Relaxed structures: F-43m GaP(110) on I-42d ZnGeP2(110)

2 cells of GaP(110) on 1 of ZnGeP2(110), with [1-12] along [1-11]; the film is strained by +0.0% and −1.7% in the plane and +0.8% along its normal. The learned potential PET-MAD placed the film on the substrate, for up to three pairs of terminations. DFT then relaxed up to 6 Å on each side of the interface, with the rest of the substrate held and the rest of the film rigid, and the same atoms of each slab alone.

The strained slab of F-43m GaP(110) alone (20 Ga and 20 P atoms), relaxed in r2SCAN+rVV10:
40
Lattice="6.5786 0 0 -2.093 6.2368 0 0 0 32" pbc="T T F"
P 3.17 2.438 7.078
P -1.166 5.557 7.078
Ga 2.966 0.219 7.684
Ga 5.208 3.338 7.683
P 0.02 2.341 9.245
Ga 2.234 3.116 9.154
P 2.264 5.46 9.247
Ga 4.477 6.235 9.153
P 3.295 2.352 11.145
P -1.042 5.471 11.144
Ga 3.268 0.007 11.186
Ga 5.511 3.126 11.186
P 0.024 2.338 13.095
Ga 2.234 3.114 13.095
P 2.267 5.456 13.095
Ga 4.476 6.233 13.095
P 3.314 2.338 15.031
Ga 5.523 3.114 15.031
P -1.022 5.456 15.031
Ga 1.187 6.233 15.031
P 0.024 2.338 16.967
Ga 2.234 3.114 16.967
P 2.267 5.456 16.967
Ga 4.476 6.233 16.967
P 3.314 2.338 18.903
Ga 5.523 3.114 18.903
P -1.022 5.456 18.903
Ga 1.187 6.233 18.903
Ga 6.556 0.008 20.811
Ga 2.22 3.126 20.811
P 0.005 2.353 20.852
P 2.248 5.471 20.852
P 3.314 2.34 22.747
P -1.021 5.458 22.747
Ga 5.527 3.115 22.845
Ga 1.191 6.234 22.845
Ga 6.261 0.217 24.313
Ga 1.925 3.335 24.313
P -0.114 2.436 24.922
P 2.129 5.555 24.922
